Relaxed surfaces of La4Re2MoLiO12 (P-1)

Miller indices refer to the conventional cell with roughly a = 5.6 Å, b = 5.7 Å, c = 8.0 Å, alpha = 90.5°, beta = 90.2°, gamma = 90.3°. A slab's termination, or an adsorbate's site, needn't be the most stable one. Unless it was free, the lattice is the bulk crystal's, which may come from another functional.

A (112) slab (16 La, 4 Li, 4 Mo, 48 O and 8 Re atoms, net moment 12 μB), relaxed in r2SCAN:
80
Lattice="8.0282 0 0 -0.2853 11.347 0 0 0 27.1494" pbc="T T F"
O 6.392 0.1 8.067
O 6.291 3.087 8.442
O 5.708 8.767 8.356
O 1.764 10.911 8.374
O 4.163 1.367 9.012
La 3.984 10.1 9.025
La 7.741 9.972 9.13
Re 6.039 7.065 9.246
Re 6.127 1.421 9.321
Mo 2.195 1.256 9.373
O 4.086 6.529 9.447
O -0.029 7.621 9.415
Li 1.919 7.205 9.573
La 0.053 4.015 9.743
La 4.424 4.208 9.654
O 0.101 1.426 9.81
O 2.34 3.145 10.419
O 6.446 5.43 10.453
O 2.535 8.834 10.55
O 5.531 11.191 10.629
O 1.638 5.821 10.893
O 5.808 2.56 10.98
O 2.43 0.423 11.177
O 5.768 8.221 11.18
O -0.008 9.928 11.636
La -0.13 7.185 11.905
La 3.802 7.179 11.906
Re 2.125 4.26 12.09
O 4.085 4.744 12.061
O 0.166 3.742 12.175
Li 6.119 4.257 12.248
Re 1.974 9.966 12.152
Mo 5.982 9.958 12.237
La 0.406 1.349 12.394
La 4.359 1.347 12.423
O 3.927 10.04 12.721
O 1.715 8.273 13.203
O 2.556 2.678 13.269
O 6.478 0.299 13.441
O 6.608 5.922 13.434
O 1.886 5.422 13.709
O 1.471 11.147 13.715
O 5.808 3.044 13.881
O 6.363 8.796 13.947
O 4.151 7.029 14.428
La 4.005 4.374 14.726
La -0.07 4.373 14.755
Li 2.245 1.465 14.902
Mo 2.097 7.111 14.912
O 0.17 1.98 14.975
Re 6.105 7.103 14.998
O 4.28 0.978 15.089
Re 6.239 1.462 15.06
La 0.18 9.883 15.245
La 4.277 9.89 15.244
O 0.059 7.141 15.513
O 5.934 5.299 15.973
O 2.311 8.848 15.969
O 2.556 3.162 16.169
O 6.441 11.248 16.256
O 2.548 5.878 16.52
O 5.543 8.235 16.599
O 1.919 0.292 16.696
O 6.024 2.577 16.73
O 0.235 4.295 17.34
La 0.283 1.707 17.407
La 3.94 1.514 17.496
Li 6.159 9.863 17.576
O 0.08 9.448 17.735
O 3.992 10.54 17.702
Re 2.237 4.301 17.829
Mo 6.169 4.466 17.776
Re 2.04 10.004 17.904
La 0.338 7.096 18.019
O 4.201 4.355 18.137
La 4.095 6.969 18.124
O 2.073 2.635 18.708
O 6.315 6.157 18.775
O 2.371 8.302 18.793
O 1.972 5.621 19.083

A (11-2) slab (16 La, 4 Li, 4 Mo, 48 O and 8 Re atoms, net moment 4 μB), relaxed in r2SCAN:
80
Lattice="8.0282 0 0 0.1914 11.2225 0 0 0 26.5801" pbc="T T F"
O 1.529 2.513 7.586
O 3.296 6.046 7.746
O 2.135 8.67 8.031
O 6.142 10.76 8.124
O 6.474 5.147 8.175
O 4.027 1.778 8.911
Re 2.372 7.007 8.894
Re 2.108 1.599 8.963
La 0.275 4.423 9.035
La 4.58 4.378 9.044
La 8.181 9.706 9.002
Mo 6.096 1.253 9.052
La 4.068 9.808 9.07
O 0.123 0.948 9.298
Li 6.467 6.863 9.34
O 0.366 7.193 9.518
O 2.499 5.355 10.148
O 6.472 3.044 10.207
O 5.859 8.638 10.163
O 2.657 11.171 10.26
O 5.69 5.774 10.737
O 2.509 8.069 10.673
O 5.828 0.334 10.803
O 1.966 2.357 10.894
O 0.217 9.81 11.334
O 0.175 4.68 11.682
La 0.045 1.183 11.812
Re 6.29 9.787 11.8
La 3.846 1.205 11.919
Mo 2.22 4.202 11.859
Re 6.235 4.188 11.86
La 0.524 7.205 11.875
La 4.304 7.221 11.935
Li 2.261 9.819 11.901
O 4.262 3.7 11.991
O 4.329 9.829 12.26
O 6.515 8.146 12.949
O 2.485 5.899 13.031
O 6.72 2.672 13.086
O 1.81 0.267 13.173
O 6.695 10.936 13.407
O 6.02 5.304 13.549
O 1.785 8.531 13.494
O 1.989 3.057 13.632
O 4.176 1.374 14.32
La 4.201 3.982 14.645
O 4.243 7.503 14.59
Li 6.244 1.384 14.679
La 7.981 3.998 14.705
Re 2.269 7.015 14.72
Mo 6.285 7.001 14.721
La 4.659 9.998 14.661
Re 2.215 1.416 14.78
La 0.432 10.02 14.768
O 0.302 6.523 14.898
O 0.26 1.393 15.246
O 6.539 8.846 15.687
O 2.815 5.429 15.843
O 2.677 10.869 15.777
O 5.996 3.134 15.907
O 5.848 0.032 16.32
O 2.646 2.565 16.417
O 6.006 5.848 16.432
O 2.033 8.159 16.373
O 0.111 4.01 17.063
Li 2.038 4.34 17.24
O 0.353 10.255 17.282
La 4.437 1.395 17.51
La 0.202 6.78 17.545
La 3.925 6.825 17.537
Mo 2.409 9.95 17.529
La 0.324 1.497 17.578
Re 6.397 9.604 17.617
Re 6.133 4.196 17.686
O 4.478 9.425 17.669
O 2.031 6.056 18.405
O 2.363 0.443 18.456
O 6.37 2.533 18.549
O 5.209 5.157 18.834
O 6.976 8.69 18.994

A (1-11) slab (12 La, 3 Li, 3 Mo, 36 O and 6 Re atoms, net moment 4.6 μB), relaxed in r2SCAN with the first 22 atoms held:
60
Lattice="7.9764 0 0 -3.9577 8.9175 0 0 0 26.9238" pbc="T T F"
O 6.123 2.54 11.413
O 2.147 8.638 11.917
O -0.241 4.936 11.988
Re 1.725 4.454 12.108
Mo 5.713 4.454 12.108
O 3.69 3.972 12.229
O 1.302 0.27 12.299
O -2.673 6.368 12.804
La 3.463 1.628 13.08
La -0.508 1.547 13.209
O 1.946 5.974 13.415
O -0.358 7.887 13.396
O 1.344 3.228 13.69
Re -2.308 8.02 13.905
Li 1.68 8.02 13.905
O 5.974 3.895 14.121
O 5.372 1.148 14.395
O 3.718 8.154 14.414
La -0.15 5.576 14.601
La 3.855 5.495 14.73
O 2.015 0.755 15.006
O -1.961 6.853 15.511
O 1.833 4.102 8.313
Mo 1.846 6.057 8.749
O 3.933 6.19 8.709
O 5.566 2.164 8.766
O -0.236 5.925 8.943
Re -2.146 6.294 8.957
O -1.986 8.037 9.282
O 1.714 8.072 9.327
La -0.247 3.291 9.412
La 3.655 3.304 9.543
O -0.208 0.905 9.979
O 5.647 4.684 9.958
Re 5.799 0.884 10.211
Li 1.687 0.944 10.503
O 3.799 1.011 10.748
O 2.083 5.804 10.706
O 1.585 2.874 10.873
La 3.89 7.532 10.95
La 0.051 7.378 11.093
O 3.644 3.154 15.541
Mo 1.627 2.648 15.644
Re 5.598 2.657 15.727
O -0.412 2.173 15.928
O 1.122 7.308 16.114
O 1.16 4.558 16.354
La 3.185 8.663 16.705
La -0.874 8.803 17.034
O 5.834 4.236 17.14
O 3.325 5.881 17.051
O 5.177 1.511 17.318
Li -2.711 6.359 17.251
O 1.955 2.145 17.662
Re 1.342 6.236 17.746
O -2.893 8.198 17.773
La 3.619 3.693 18.009
La -0.078 3.531 18.062
O 0.474 7.382 18.733
O 1.726 4.776 18.995
